Relaxed surfaces of ZnBeTe2 (Pna21)

Miller indices refer to the conventional cell with roughly a = 7.1 Å, b = 8.2 Å, c = 6.8 Å. A slab's termination, or an adsorbate's site, needn't be the most stable one. Unless it was free, the lattice is the bulk crystal's, which may come from another functional.

A (210) slab (16 Be, 32 Te and 16 Zn atoms), relaxed in r2SCAN+rVV10 with the first 24 atoms held:
64
Lattice="6.8208 0 0 0 18.029 0 0 0 26.7592" pbc="T T F"
Be 3.423 17.787 11.221
Te 0.965 17.711 11.309
Zn 0.001 2.122 11.479
Te 4.191 2.056 11.584
Te 0.781 6.729 11.97
Zn 3.411 6.851 11.994
Zn 0.001 9.226 12.303
Te 4.191 9.348 12.327
Te 0.781 14.021 12.713
Zn 3.411 13.955 12.818
Te 4.376 16.395 12.988
Be 0.013 16.319 13.075
Be 3.423 3.06 13.684
Te 0.965 3.175 13.689
Te 4.376 5.3 13.885
Be 0.013 5.415 13.89
Be 3.423 10.185 14.498
Te 0.965 10.109 14.586
Zn 0.001 12.549 14.756
Te 4.191 12.483 14.861
Te 0.781 17.156 15.247
Zn 3.411 17.278 15.271
Zn 0.001 1.624 15.58
Te 4.191 1.746 15.604
Te 0.933 0.28 7.006
Te 4.35 2.533 7.198
Be 3.166 0.564 7.692
Be 6.593 2.148 7.844
Te 0.947 7.192 7.889
Te 4.112 9.76 8.191
Be 3.173 7.628 8.54
Te 0.666 14.258 8.531
Zn 6.572 9.295 8.706
Zn 0.108 16.771 8.979
Te 4.233 16.944 9.051
Zn 3.06 14.636 9.223
Te 0.784 3.597 9.448
Zn 3.431 3.469 9.467
Te 4.374 5.937 9.704
Be 0.03 5.929 9.754
Be 3.425 10.632 10.363
Te 0.961 10.813 10.419
Te 4.373 12.889 10.601
Be 0.023 13.093 10.558
Te 0.79 6.446 15.975
Zn 3.436 6.266 16.156
Te 4.369 8.758 16.26
Be 0.02 8.755 16.405
Be 3.431 13.44 17.008
Te 0.96 13.606 16.98
Te 4.374 15.702 17.152
Be 0.018 15.866 17.211
Zn 6.474 4.732 17.54
Be 3.507 2.649 17.812
Te 0.987 2.538 17.894
Zn 3.117 10.101 18.096
Te 4.082 4.965 18.304
Zn 6.531 11.751 18.314
Te 0.714 9.415 18.643
Zn 3.16 17.227 18.858
Be 6.567 0.845 19.025
Te 4.126 12.259 19.022
Te 0.702 16.752 19.377
Te 4.352 1.3 19.669

A (010) slab (8 Be, 16 Te and 8 Zn atoms), relaxed in r2SCAN+rVV10:
32
Lattice="6.8208 0 0 0 7.1366 0 0 0 28.9406" pbc="T T F"
Te 4.153 4.17 6.985
Te 0.986 6.722 7.195
Zn 6.572 4.542 7.732
Be 3.218 6.187 7.759
Be 0.072 0.522 9.246
Te 4.411 0.528 9.2
Zn 3.453 3.001 9.225
Te 0.817 2.872 9.42
Te 0.818 6.456 11.262
Be 0.051 4.127 11.386
Zn 3.451 6.53 11.394
Te 4.408 4.077 11.452
Zn 0.039 0.615 13.415
Be 3.456 3.014 13.434
Te 1 3.061 13.354
Te 4.229 0.692 13.543
Te 4.229 4.26 15.397
Zn 0.039 4.184 15.526
Be 3.456 6.583 15.507
Te 1 6.629 15.587
Te 4.408 0.508 17.489
Zn 3.451 2.962 17.547
Be 0.051 0.558 17.555
Te 0.818 2.888 17.679
Te 0.817 6.44 19.521
Be 0.072 4.09 19.694
Te 4.411 4.097 19.74
Zn 3.453 6.569 19.716
Zn 6.572 0.974 21.209
Be 3.218 2.618 21.182
Te 0.986 3.153 21.746
Te 4.153 0.602 21.955

A (120) slab (12 Be, 24 Te and 12 Zn atoms), relaxed in r2SCAN+rVV10:
48
Lattice="6.8208 0 0 0 16.5001 0 0 0 22.8687" pbc="T T F"
Te 4.372 14.405 6.949
Te 4.116 2.197 7.039
Te 4.364 10.144 7.143
Te 4.106 6.183 7.225
Zn 6.488 2.024 7.844
Be 6.569 10.298 7.841
Be 6.518 14.364 7.818
Zn 6.531 6.206 7.873
Te 0.863 12.345 8.313
Zn 3.583 12.332 8.338
Zn 3.577 16.481 8.329
Be 3.542 4.132 8.416
Be 3.551 8.237 8.419
Te 1.032 8.366 8.381
Te 0.869 16.331 8.517
Te 1.032 4.103 8.596
Te 4.436 4.068 10.71
Te 4.25 8.338 10.781
Te 4.436 16.348 10.844
Be 0.076 4.048 10.872
Zn 0.062 8.226 10.873
Zn 0.061 12.374 10.88
Te 4.248 12.373 10.917
Be 0.077 16.441 10.87
Te 0.837 1.995 11.951
Zn 3.472 1.993 11.988
Zn 3.472 6.141 11.995
Be 3.487 10.319 11.997
Be 3.488 14.426 11.999
Te 1.026 14.52 12.025
Te 0.839 6.03 12.088
Te 1.026 10.299 12.159
Te 4.442 10.265 14.272
Be 0.14 6.131 14.45
Te 4.279 14.536 14.351
Zn 0.173 2.036 14.531
Te 4.442 6.001 14.488
Be 0.132 10.235 14.453
Zn 0.166 14.387 14.54
Te 4.274 2.023 14.555
Be 3.158 4.069 15.028
Zn 3.121 8.161 14.995
Zn 3.078 12.344 15.025
Be 3.107 0.004 15.051
Te 0.696 8.184 15.643
Te 0.954 4.223 15.725
Te 0.705 12.17 15.83
Te 0.962 16.462 15.92

A (110) slab (8 Be, 16 Te and 8 Zn atoms), relaxed in r2SCAN+rVV10 with the first 12 atoms held:
32
Lattice="6.8208 0 0 0 10.9298 0 0 0 24.1575" pbc="T T F"
Be 3.423 5.835 10.31
Te 0.965 5.947 10.28
Te 4.376 1.149 11.053
Be 0.013 1.103 11.159
Te 0.781 9.732 11.502
Zn 3.411 9.7 11.622
Zn 0.001 5.034 12.549
Te 4.191 5.157 12.535
Te 0.781 2.552 12.98
Zn 3.411 2.676 12.966
Zn 0.001 8.94 13.893
Te 4.191 8.908 14.013
Te 4.11 0.615 7
Te 0.717 8.675 7.467
Zn 6.493 0.06 7.701
Zn 3.113 9.407 7.997
Te 4.058 4.339 8.468
Be 3.488 2.012 8.92
Te 0.978 1.884 9.03
Zn 6.494 4.104 9.032
Te 4.374 8.034 9.819
Be 0.03 8.165 9.75
Be 3.444 6.583 14.408
Te 0.964 6.562 14.468
Be 0.072 1.805 15.227
Be 3.104 10.676 15.154
Te 4.379 1.742 15.269
Te 0.882 10.524 15.8
Be 6.566 5.297 16.073
Zn 3.118 3.709 16.407
Te 4.349 5.937 16.571
Te 0.675 3.36 17.028

A (122) slab (20 Be, 40 Te and 20 Zn atoms), relaxed in r2SCAN+rVV10 with the first 40 atoms held:
80
Lattice="10.7263 0 0 -4.3374 15.213 0 0 0 29.0837" pbc="T T F"
Zn 2.845 3.296 12.078
Zn 4.451 7.102 12.085
Be 6.041 10.956 12.076
Be -3.097 14.756 12.069
Te 1.707 14.828 12.613
Te 7.524 3.628 12.686
Te 0.26 11.067 12.728
Te -1.454 7.474 12.803
Zn 8.208 1.096 12.89
Zn -0.912 4.902 12.896
Be 0.678 8.66 12.922
Be 2.266 12.461 12.915
Te 7.07 12.76 13.376
Te 5.623 8.999 13.491
Te 2.161 1.238 13.567
Te 3.909 5.085 13.685
Be 6.041 4.26 14.545
Be 7.629 8.061 14.538
Zn -1.492 11.813 14.548
Zn 4.451 0.406 14.554
Te 1.707 8.132 15.082
Te 0.26 4.372 15.198
Te 3.186 12.145 15.156
Te 9.273 0.778 15.273
Be 0.678 1.965 15.392
Be 2.266 5.765 15.385
Zn 3.871 9.613 15.359
Zn 5.477 13.419 15.366
Te 7.07 6.064 15.845
Te 5.623 2.303 15.961
Te -2.177 9.756 16.037
Te -0.428 13.602 16.154
Be 7.629 1.365 17.008
Zn 9.234 5.117 17.017
Zn 0.113 8.923 17.024
Be 1.704 12.777 17.015
Te 1.707 1.436 17.552
Te 3.186 5.449 17.625
Te 4.935 9.296 17.742
Te 6.648 12.889 17.667
Te 0.352 11.035 8.249
Te 2.114 14.895 8.548
Be 0.461 13.297 8.937
Zn 2.202 10.514 9.823
Te 5.875 6.328 9.981
Te 4.442 2.631 10.133
Te 7.334 10.428 10.082
Zn 3.991 14.151 10.103
Te -1.456 14.217 10.164
Be 5.018 0.296 10.475
Zn -1.095 11.551 10.484
Be 1.273 6.133 10.7
Te 0.542 4.065 10.831
Be 6.072 4.146 10.871
Zn 7.598 8.011 10.865
Te 10.027 0.574 11.006
Te 2.218 8.139 11.07
Te 3.894 11.806 11.22
Be -2.031 14.252 17.782
Zn 3.923 2.94 17.918
Zn 5.524 6.809 17.896
Be 7.035 10.359 17.892
Te 2.734 14.576 18.296
Te 1.381 10.811 18.445
Te 8.497 3.1 18.476
Te -0.431 6.932 18.61
Be 1.421 5.539 19.301
Zn 5.103 14.216 19.253
Zn -0.829 11.333 19.489
Be 1.349 0.295 19.714
Zn 5.188 0.37 19.71
Be 6.726 4.028 19.746
Be 8.343 7.662 19.78
Te -1.158 14.001 20.13
Zn -0.314 2.733 20.199
Te 7.881 9.969 20.175
Te 6.502 6.29 20.314
Te 4.847 2.758 20.398
Te 10.305 0.326 21.243
Te 1.236 4.355 21.251

A (113) slab (20 Be, 40 Te and 20 Zn atoms), relaxed in r2SCAN+rVV10 with the first 32 atoms held:
80
Lattice="10.9298 0 0 3.0498 17.592 0 0 0 24.7353" pbc="T T F"
Zn 4.286 2.837 10.435
Te 3.373 5.303 10.444
Be 8.144 11.211 10.626
Te 10.518 4.105 10.749
Te 9.732 13.077 10.674
Zn 0.38 1.598 10.957
Zn 4.28 9.996 11.124
Te 6.767 2.742 11.322
Te 5.947 12.022 11.318
Be 7.445 0.393 11.476
Zn 11.304 8.757 11.645
Te 1.901 10.895 11.792
Be 6.607 16.732 12.003
Te 2.759 1.448 12.066
Be 7.373 7.481 12.195
Te 8.822 9.457 12.197
Te 9.643 0.321 12.54
Zn 13.606 15.447 12.531
Be 3.484 6.228 12.722
Te 5.072 8.095 12.77
Te 8.908 16.714 12.844
Zn 9.7 14.208 13.052
Zn 10.55 5.014 13.22
Te 1.287 7.039 13.414
Te 5.157 15.352 13.417
Be 5.835 13.003 13.572
Zn 6.644 3.775 13.741
Te 8.171 5.912 13.888
Be 12.877 11.75 14.099
Te 12.079 14.057 14.162
Be 2.713 2.499 14.291
Te 4.162 4.475 14.293
Te 5.236 12.898 6.905
Te 8.246 3.507 7.441
Te 11.999 11.594 7.748
Be 5.854 10.929 7.831
Te 4.032 2.022 7.934
Zn 6.587 1.747 7.984
Te 8.149 10.574 8.22
Be 1.887 9.621 8.406
Te 0.391 0.657 8.477
Te 4.241 9.211 8.54
Be 2.708 0.208 8.632
Zn 8.809 8.278 8.938
Te 11.391 7.773 9.115
Be 12.984 16.478 9.138
Te 10.651 17.11 9.129
Zn 5.003 13.567 9.318
Zn 5.042 6.972 9.407
Zn 8.958 15.262 9.616
Be 8.21 3.998 9.715
Te 6.477 15.832 9.716
Be 1.105 5.667 9.922
Be 12.022 12.416 9.948
Te 7.445 6.382 10.01
Te 2.587 14.403 10.115
Zn 9.028 10.432 14.715
Te 8.022 12.944 14.655
Te 11.29 2.989 14.755
Te 4.256 11.629 14.844
Be 9.542 1.137 14.886
Zn 5.131 9.112 15.234
Zn 5.828 0.21 15.359
Te 7.517 2.202 15.618
Te 11.452 10.521 15.648
Be 12.114 8.216 15.678
Be 8.573 7.256 15.839
Zn 4.968 16.594 15.793
Be 11.796 15.584 15.985
Te 3.464 1.079 16.072
Zn 3.901 6.134 16.087
Zn 10.943 4.827 16.348
Te 7.416 9.185 16.423
Be 7.992 14.491 16.498
Zn 4.902 13.217 16.623
Te 13.441 17.165 16.554
Te 3.3 8.282 17.013
Te 9.743 15.92 17.084
Te 10.49 7.052 17.258
Te 6.051 14.988 17.815

A (012) slab (16 Be, 32 Te and 16 Zn atoms), relaxed in r2SCAN+rVV10 with the first 24 atoms held:
64
Lattice="7.1366 0 0 0 17.9064 0 0 0 26.2558" pbc="T T F"
Te 6.455 13.964 10.998
Be 3.007 7.312 11.115
Zn 0.612 16.26 11.1
Te 4.079 5.121 11.242
Zn 4.18 0.277 11.892
Te 0.682 7.104 11.86
Be 6.576 9.215 11.899
Te 3.058 15.806 11.956
Te 4.25 8.838 12.574
Be 0.561 2.186 12.692
Zn 2.957 11.133 12.677
Te 6.626 17.902 12.819
Te 2.886 1.978 13.437
Be 4.129 4.089 13.476
Te 0.511 10.68 13.533
Zn 6.525 13.057 13.469
Te 6.455 3.712 14.151
Zn 0.612 6.007 14.253
Be 3.007 14.966 14.268
Te 4.079 12.776 14.396
Zn 4.18 7.931 15.046
Te 0.682 14.758 15.013
Te 3.058 5.554 15.109
Be 6.576 16.869 15.052
Te 2.94 4.417 6.9
Te 0.547 13.069 7.071
Te 6.481 6.073 7.654
Be 4.132 6.193 7.688
Zn 6.537 15.151 7.759
Te 3.981 15.232 7.962
Zn 0.413 8.18 8.498
Te 0.727 17.333 8.62
Be 3.139 17.29 8.605
Te 3.014 8.097 8.737
Be 6.627 1.3 9.333
Zn 2.962 3.697 9.305
Zn 4.126 10.343 9.305
Be 0.545 12.559 9.346
Te 4.268 1.278 9.433
Te 6.654 10.279 9.685
Zn 6.484 5.443 10.208
Te 2.833 12.289 10.313
Be 4.146 14.384 10.252
Te 0.584 3.079 10.407
Te 4.257 16.5 15.731
Zn 3.118 1.006 15.881
Be 0.429 9.94 15.893
Te 6.616 7.646 15.982
Te 2.856 9.761 16.47
Te 0.533 0.564 16.567
Zn 6.399 3.002 16.73
Be 4.228 11.866 16.706
Be 2.995 4.619 17.427
Zn 0.68 13.554 17.413
Te 6.444 11.312 17.495
Te 4.08 2.469 17.741
Be 6.37 6.155 17.859
Zn 4.544 15.071 17.881
Zn 3.482 8.058 18.134
Be 0.108 16.926 18.146
Te 0.742 4.448 18.361
Te 3.048 13.109 18.429
Te 4.348 6.006 19.134
Te 6.669 15.166 19.366

A (100) slab (8 Be, 16 Te and 8 Zn atoms), relaxed in r2SCAN+rVV10:
32
Lattice="6.8208 0 0 0 8.2782 0 0 0 26.3289" pbc="T T F"
Te 0.676 3.01 6.974
Te 0.944 7.343 7.148
Zn 3.058 3.098 7.766
Be 3.146 7.269 7.861
Te 4.42 0.95 8.287
Be 0.125 1.046 8.314
Zn 0.149 5.167 8.364
Te 4.264 5.271 8.522
Te 0.817 1.126 10.684
Zn 3.445 1.025 10.782
Te 1.012 5.075 10.867
Be 3.466 5.171 10.862
Be 0.071 3.096 11.928
Te 4.43 3.191 11.9
Zn 0.055 7.247 11.983
Te 4.244 7.146 12.07
Te 0.833 3.007 14.258
Zn 3.466 3.108 14.346
Be 3.481 7.236 14.401
Te 1.019 7.33 14.428
Te 4.423 0.936 15.462
Be 0.056 1.032 15.467
Zn 0.035 5.164 15.547
Te 4.228 5.265 15.645
Te 0.854 1.131 17.807
Zn 3.56 1.027 17.965
Te 1.01 5.089 18.042
Be 3.536 5.185 18.015
Be 6.556 3.129 18.468
Zn 6.468 7.237 18.563
Te 4.354 3.204 19.18
Te 4.087 7.149 19.355

A (113) slab (20 Be, 40 Te and 20 Zn atoms), relaxed in r2SCAN+rVV10 with the first 30 atoms held:
80
Lattice="10.9298 0 0 3.0498 17.592 0 0 0 24.5699" pbc="T T F"
Be 3.484 6.228 10.302
Te 5.072 8.095 10.35
Te 8.908 16.714 10.425
Zn 9.7 14.208 10.633
Zn 10.55 5.014 10.8
Te 1.287 7.039 10.994
Te 5.157 15.352 10.998
Be 5.835 13.003 11.153
Zn 6.644 3.775 11.322
Te 8.171 5.912 11.468
Be 12.877 11.75 11.68
Te 12.079 14.057 11.742
Be 2.713 2.499 11.871
Te 4.162 4.475 11.873
Zn 8.946 10.465 12.208
Te 8.033 12.93 12.216
Be 9.754 1.246 12.398
Te 11.342 3.112 12.446
Te 4.248 11.732 12.521
Zn 5.04 9.225 12.729
Zn 5.89 0.031 12.896
Te 7.557 2.057 13.09
Te 11.427 10.369 13.094
Be 12.105 8.02 13.248
Zn 5.034 16.384 13.417
Te 3.511 0.93 13.564
Be 8.217 6.767 13.775
Te 7.419 9.075 13.838
Be 12.033 15.108 13.967
Te 13.482 17.084 13.969
Te 6.671 16.138 7.124
Te 7.491 6.576 7.418
Te 13.343 14.641 7.506
Zn 4.971 14.43 7.618
Te 3.347 5.623 8.002
Be 8.257 4.549 8.137
Te 9.696 13.321 8.119
Te 10.59 4.321 8.237
Be 11.999 12.877 8.241
Zn 4.164 3.393 8.598
Te 6.731 2.776 8.811
Be 8.304 11.58 8.791
Te 5.978 12.182 8.792
Zn 11.272 2.066 9.081
Zn 4.397 10.248 9.263
Te 1.908 10.93 9.299
Be 6.595 16.689 9.406
Be 7.418 0.687 9.624
Be 7.331 7.31 9.604
Te 2.781 1.445 9.665
Zn 11.212 8.983 9.736
Te 8.727 9.47 9.751
Zn 2.686 15.355 10.017
Te 9.685 0.286 10.123
Te 3.378 7.935 14.315
Zn 4.42 5.343 14.392
Te 10.538 6.603 14.503
Te 9.708 15.631 14.469
Be 8.165 13.703 14.562
Zn 11.404 4.032 14.953
Zn 4.017 12.553 15.064
Te 5.898 14.54 15.112
Te 6.837 5.521 15.333
Be 7.475 3.179 15.354
Zn 11.263 11.546 15.519
Be 7.144 10.566 15.664
Te 12.75 13.675 15.784
Be 3.582 1.953 15.881
Zn 10.876 0.938 16.095
Te 2.787 4.211 16.073
Zn 9.499 17.513 16.072
Be 3.33 9.424 16.169
Zn 11.184 8.115 16.328
Te 8.803 12.137 16.267
Be 5.552 16.286 16.485
Te 9.593 3.055 16.582
Te 5.086 10.864 16.796
Te 5.823 2.096 16.943
Te 2.118 0.618 17.526
Te 12.318 9.931 17.489

A (101) slab (12 Be, 24 Te and 12 Zn atoms), relaxed in r2SCAN+rVV10 with the first 24 atoms held:
48
Lattice="8.2782 0 0 0 9.8719 0 0 0 29.8546" pbc="T T F"
Zn 7.249 2.353 12.017
Be 3.099 2.324 12.061
Te 5.271 7.878 12.533
Be 7.238 6.449 12.836
Te 0.937 7.882 12.784
Zn 3.11 6.404 12.863
Te 1.132 1.956 13.475
Te 5.076 2.207 13.49
Be 1.041 9.617 14.526
Zn 5.168 9.645 14.483
Te 7.147 5.299 14.998
Te 3.203 5.302 15.25
Zn 1.029 3.825 15.328
Be 5.18 3.87 15.301
Te 3.007 9.249 15.94
Te 7.342 9.5 15.955
Zn 7.249 7.066 16.948
Be 3.099 7.037 16.992
Te 5.271 2.719 17.464
Te 0.937 2.723 17.715
Zn 3.11 1.245 17.794
Be 7.238 1.29 17.767
Te 1.132 6.669 18.406
Te 5.076 6.92 18.421
Te 5.254 7.643 8.395
Te 1.062 7.319 8.494
Be 3.113 8.333 8.985
Zn 5.167 5.638 9.912
Te 7.12 0.806 9.966
Be 1.108 5.565 10.012
Te 3.181 0.632 10.156
Be 5.294 9.159 10.377
Zn 0.831 9.127 10.453
Te 3.045 4.533 10.937
Te 7.363 4.811 11.019
Zn 4.983 4.498 19.389
Be 1.141 4.468 19.453
Te 7.175 9.83 19.848
Te 3.228 0.264 20.227
Zn 1.245 8.501 20.343
Be 5.037 8.575 20.275
Te 7.306 4.552 20.826
Te 2.981 4.021 20.969
Zn 7.197 2.101 21.057
Zn 3.057 6.302 22.074
Be 7.241 6.512 22.266
Te 5.217 7.662 22.55
Te 0.947 7.615 22.823

A (210) slab (16 Be, 32 Te and 16 Zn atoms), relaxed in r2SCAN+rVV10 with the first 24 atoms held:
64
Lattice="6.8208 0 0 0 18.029 0 0 0 26.9815" pbc="T T F"
Te 0.781 14.021 11.149
Zn 3.411 13.955 11.254
Te 4.376 16.395 11.425
Be 0.013 16.319 11.512
Be 3.423 3.06 12.12
Te 0.965 3.175 12.125
Te 4.376 5.3 12.322
Be 0.013 5.415 12.327
Be 3.423 10.185 12.935
Te 0.965 10.109 13.022
Zn 0.001 12.549 13.193
Te 4.191 12.483 13.298
Te 0.781 17.156 13.684
Zn 3.411 17.278 13.708
Zn 0.001 1.624 14.016
Te 4.191 1.746 14.04
Te 0.781 6.419 14.426
Zn 3.411 6.353 14.531
Te 4.376 8.793 14.702
Be 0.013 8.717 14.789
Be 3.423 13.487 15.397
Te 0.965 13.602 15.402
Te 4.376 15.727 15.599
Be 0.013 15.842 15.604
Te 0.704 14.236 7.008
Te 4.124 17.088 7.372
Te 0.713 3.545 7.728
Zn 3.094 14.769 7.715
Zn 6.523 16.394 7.926
Te 4.364 6.052 8.011
Zn 3.136 3.855 8.493
Be 6.55 5.466 8.684
Te 0.923 10.702 8.675
Te 4.393 12.896 8.998
Be 0.093 12.968 9.01
Be 3.134 10.918 9.367
Be 3.434 17.759 9.607
Te 0.96 17.748 9.752
Zn 0.016 2.194 9.862
Te 4.196 2.04 10.029
Zn 3.433 6.794 10.342
Te 0.776 6.753 10.412
Zn 0.035 9.317 10.679
Te 4.196 9.321 10.773
Te 0.963 2.536 16.306
Be 3.443 2.509 16.265
Zn 0.019 5.008 16.545
Te 4.194 4.861 16.564
Te 0.783 9.585 16.947
Zn 3.433 9.61 17.038
Te 4.187 12.154 17.312
Zn 0.023 12.105 17.376
Be 6.543 0.922 17.521
Te 0.818 16.848 17.708
Zn 3.517 16.834 17.85
Te 4.33 1.266 18.149
Be 3.193 6.305 18.179
Be 6.604 7.915 18.323
Te 0.946 5.933 18.817
Te 4.36 8.175 19.022
Be 3.124 13.452 19.025
Zn 6.508 15.038 19.222
Te 0.943 12.859 19.705
Te 4.096 15.376 19.971

A (110) slab (8 Be, 16 Te and 8 Zn atoms), relaxed in r2SCAN+rVV10 with the first 13 atoms held:
32
Lattice="6.8208 0 0 0 10.9298 0 0 0 24.3268" pbc="T T F"
Te 0.781 2.552 10.31
Zn 3.411 2.676 10.296
Zn 0.001 8.94 11.223
Te 4.191 8.908 11.343
Be 3.423 6.607 11.686
Te 0.965 6.561 11.792
Be 0.013 1.874 12.535
Te 4.376 1.763 12.565
Be 3.423 10.495 13.045
Te 0.965 10.607 13.015
Te 4.376 5.809 13.788
Be 0.013 5.763 13.894
Te 0.781 3.462 14.237
Te 4.332 8.095 7.036
Te 0.936 5.865 7.487
Be 6.568 7.889 7.746
Be 3.173 6.345 8.082
Te 4.307 1.249 8.27
Te 0.813 9.748 8.811
Zn 3.522 9.774 8.903
Be 6.477 0.896 9.007
Zn 0.033 5.069 9.81
Te 4.197 5.161 9.884
Zn 3.434 3.4 14.418
Zn 3.053 7.535 15.194
Zn 0.114 9.613 15.344
Te 4.228 9.84 15.289
Te 0.66 7.098 15.848
Zn 6.526 2.179 16.235
Be 3.106 0.634 16.531
Te 4.11 2.743 16.867
Te 0.934 0.219 17.325
